Relaxed structures from a DFT study of gaseous Zn(OtBu)2; name: bis(tert-butoxo)zinc

They can include metastable forms and fragments. An ion may have rearranged or come apart. Learned potentials proposed many of the starting structures.

The neutral form of Zn(OtBu)2 (8 C, 18 H, 2 O and 1 Zn atoms, singlet), relaxed in ωB97X-D3(BJ):
29
pbc="F F F"
Zn -0.317 0.429 0.818
C -1.433 0.261 -2.206
C -2.016 1.279 -1.218
C -1.272 2.615 -1.334
C -3.511 1.479 -1.482
O -1.903 0.779 0.111
H -0.352 0.119 -2.023
H -1.935 -0.711 -2.085
H -1.551 0.591 -3.251
H -1.662 3.33 -0.594
H -1.377 3.056 -2.339
H -0.191 2.475 -1.145
H -4.043 0.522 -1.37
H -3.928 2.191 -0.753
H -3.691 1.867 -2.497
C 0.985 -2.224 2.082
C 1.888 -1.107 1.547
C 2.253 -1.377 0.082
C 3.156 -0.996 2.398
O 1.219 0.146 1.653
H 0.068 -2.308 1.47
H 0.688 -2.006 3.119
H 1.488 -3.204 2.059
H 2.82 -2.314 -0.033
H 2.86 -0.548 -0.314
H 1.34 -1.464 -0.535
H 3.787 -0.175 2.025
H 3.74 -1.93 2.372
H 2.889 -0.776 3.442

The cation of Zn(OtBu)2 (8 C, 18 H, 2 O and 1 Zn atoms, charge +1, doublet), relaxed in ωB97X-D3(BJ):
29
pbc="F F F"
Zn -0.527 0.329 0.827
C -1.324 0.344 -2.273
C -1.998 1.291 -1.28
C -1.22 2.603 -1.166
C -3.454 1.547 -1.664
O -2.036 0.657 0.019
H -0.268 0.167 -1.987
H -1.848 -0.624 -2.298
H -1.316 0.762 -3.291
H -1.677 3.259 -0.41
H -1.186 3.144 -2.123
H -0.168 2.405 -0.872
H -4.009 0.598 -1.704
H -3.935 2.198 -0.92
H -3.516 2.033 -2.649
C 1.163 -2.332 2.398
C 1.849 -1.124 1.561
C 1.857 -1.473 0.076
C 3.223 -0.844 2.172
O 0.971 -0.121 1.875
H 0.162 -2.556 2.003
H 1.125 -2.077 3.463
H 1.844 -3.176 2.215
H 2.505 -2.34 -0.115
H 2.25 -0.624 -0.504
H 0.846 -1.73 -0.289
H 3.686 0.002 1.642
H 3.867 -1.727 2.057
H 3.136 -0.592 3.237

The anion of Zn(OtBu)2 (8 C, 18 H, 2 O and 1 Zn atoms, charge -1, doublet), relaxed in ωB97X-D3(BJ):
29
pbc="F F F"
Zn -1.335 -0.99 0.707
C -3.195 2.087 -1.502
C -1.987 1.305 -0.954
C -1.149 0.77 -2.131
C -1.115 2.247 -0.101
O -2.483 0.249 -0.178
H -3.828 1.415 -2.105
H -3.804 2.463 -0.663
H -2.887 2.944 -2.13
H -0.279 0.217 -1.741
H -0.785 1.586 -2.784
H -1.763 0.083 -2.737
H -1.704 2.618 0.755
H -0.245 1.691 0.284
H -0.751 3.114 -0.682
C 1.596 -1.228 2.513
C 1.612 -1.36 0.977
C 1.572 -2.853 0.596
C 2.912 -0.737 0.433
O 0.541 -0.674 0.41
H 0.669 -1.672 2.913
H 1.61 -0.161 2.791
H 2.461 -1.729 2.986
H 2.436 -3.412 1.002
H 1.571 -2.953 -0.502
H 0.644 -3.308 0.979
H 2.927 -0.817 -0.667
H 3.814 -1.23 0.838
H 2.945 0.334 0.693
